Relaxed crystal structures

TaSi2 (I4/mmm), relaxed in r2SCAN+rVV10:
{"group": "I4/mmm", "cell": {"a": 3.26, "c": 8.144}, "sites": [["Ta", "2a", 0, 0, 0], ["Si", "4e", 0, 0, 0.3315]]}

Ta2BeSi (Amm2), relaxed in PBEsol:
{"group": "Amm2", "cell": {"a": 3.472, "b": 3.425, "c": 9.271}, "sites": [["Ta", "2a", 0, 0, 0.142], ["Ta", "2b", 0.5, 0, 0.8374], ["Si", "2a", 0, 0, 0.4256], ["Be", "2b", 0.5, 0, 0.5671]]}

Ta2SiTe2 (R3m), relaxed in r2SCAN+rVV10:
{"group": "R3m", "cell": {"a": 3.422, "c": 33.059}, "sites": [["Si", "3a", 0, 0, 0], ["Ta", "3a", 0, 0, 0.7194], ["Ta", "3a", 0, 0, 0.6139], ["Te", "3a", 0, 0, 0.1114], ["Te", "3a", 0, 0, 0.8886]]}

Ta2SiTe2 (R3m), relaxed in PBEsol:
{"group": "R3m", "cell": {"a": 3.381, "c": 33.234}, "sites": [["Si", "3a", 0, 0, 0], ["Ta", "3a", 0, 0, 0.7194], ["Ta", "3a", 0, 0, 0.6139], ["Te", "3a", 0, 0, 0.1115], ["Te", "3a", 0, 0, 0.8885]]}
